Relaxed point defects in Hf3AuGa (Pmn21)

Each is one defect in a periodic cell, named by the atoms that it adds and removes. Nearby atoms may have rearranged, and its site needn't be the most stable one. Unless it was free, the lattice is the bulk crystal's, which may come from another functional.

One Ga vacancy (Au12Ga11Hf36), relaxed in r2SCAN:
59
Lattice="-6.9685 0 7.3758 -6.9685 7.6401 0 -13.937 0 -7.3758" pbc="T T T"
Hf -13.784 0.308 -7.07
Hf -18.985 5.616 -6.041
Ga -15.56 1.012 -5.041
Hf -17.458 3.012 -4.872
Hf -13.936 3.365 -4.491
Hf -17.63 7.467 -3.881
Hf -20.824 7.119 -3.581
Hf -13.949 7.006 -3.444
Au -15.992 4.848 -3.329
Au -11.902 4.793 -3.268
Au -18.881 4.855 -3.27
Hf -19.347 1.838 -2.252
Hf -15.55 1.878 -2.325
Hf -8.615 1.88 -2.32
Hf -12.371 1.91 -2.216
Ga -16.034 6.689 -1.474
Ga -11.99 6.642 -1.399
Ga -22.843 6.703 -1.4
Ga -18.921 6.704 -1.402
Ga -8.793 6.708 -1.314
Hf -20.894 4.614 -1.201
Hf -13.994 4.63 -1.221
Hf -6.967 4.552 -1.204
Hf -17.431 4.194 -0.825
Hf -10.422 4.256 -0.786
Hf -7.031 0.249 -0.085
Hf -13.915 0.299 0.058
Hf -3.491 0.629 0.233
Hf -17.467 0.626 0.301
Hf -10.448 0.676 0.284
Au -22.308 2.799 0.406
Au -15.348 2.812 0.391
Au -8.411 2.806 0.43
Au -5.519 2.768 0.4
Au -19.413 2.791 0.506
Au -12.449 2.859 0.464
Hf -15.836 5.766 1.348
Hf -22.793 5.759 1.37
Hf -19.008 5.755 1.384
Hf -12.066 5.764 1.372
Hf -8.814 5.775 1.393
Ga -15.498 0.999 2.31
Ga -12.359 0.982 2.346
Ga -8.439 0.966 2.313
Ga -5.516 0.953 2.272
Hf -17.402 3.056 2.462
Hf -10.407 3.031 2.57
Hf -13.933 3.414 2.892
Hf -6.968 3.413 2.915
Hf -17.358 7.326 3.722
Hf -10.525 7.363 3.7
Hf -13.923 6.94 3.914
Au -15.964 4.832 4.119
Au -11.889 4.834 4.105
Au -8.968 4.888 4.098
Hf -8.537 1.841 5.097
Hf -12.339 1.853 5.071
Ga -12.007 6.646 6.042
Hf -10.417 4.15 6.512
